Mg3Cu2P2S (P4/mmm)

This crystal was built from Mg3Ag2P2S (P4/mmm; itself a randomly generated crystal) by replacing Ag by Cu.

How was it computed?
The geometry is from r2SCAN (VASP, 500 eV cutoff) under symmetry constraints. Values from PBEsol (GPAW) and the machine-learned potential PET-OMAD-S follow a separate relaxation.

Computing times, on virtual CPUs of a shared AMD EPYC server
Method | k-points | One run
r2SCAN (VASP) | 11×11×5 | not given
r2SCAN (GPAW) | 11×11×5 | 3.4 min on 8 CPUs
PBEsol (GPAW) | 11×11×5 | 3.8 min on 2 CPUs
r2SCAN+D4 (VASP) | 11×11×5 | not given
PET-OMAD-S | n/a | under 1 s on 1 CPU
One run is the wall time to compute the 8-atom cell from scratch, at fixed geometry with those k-points, plus any analysis of its bands, orbitals and charges, which differs between methods.

The formation energy's elemental references include orthorhombic P and the S8 molecule. The density of states is a broadened average over interpolated bands, and can be 20% or more from the value at the Fermi level itself.

What does the calculation predict?
Method | Formation energy (eV/atom) | Volume per atom (Å³) | Density of states at E_F (states/eV per atom)
r2SCAN | −0.650 | 15.86 | 0.43
PBEsol | −0.589 | 15.76 | 0.43
PET-OMAD-S | −0.588 | 15.65 | n/a

It has no band gap in r2SCAN, and the states at the Fermi level are mainly Cu d and P p.

What is known of its stability?
At 0 K, PET-OMAD-S finds almost no stiffness against one strain.

Where are the atoms?
data_Mg3Cu2P2S
_symmetry_space_group_name_H-M 'P4/mmm'
_symmetry_Int_Tables_number 123
_cell_length_a 3.745
_cell_length_b 3.745
_cell_length_c 9.051
_cell_angle_alpha 90
_cell_angle_beta 90
_cell_angle_gamma 90
loop_
_atom_site_label
_atom_site_fract_x
_atom_site_fract_y
_atom_site_fract_z
Mg1 0.5 0.5 0.2281
Mg2 0 0 0.5
P1 0 0 0.1865
S1 0.5 0.5 0.5
Cu1 0 0.5 0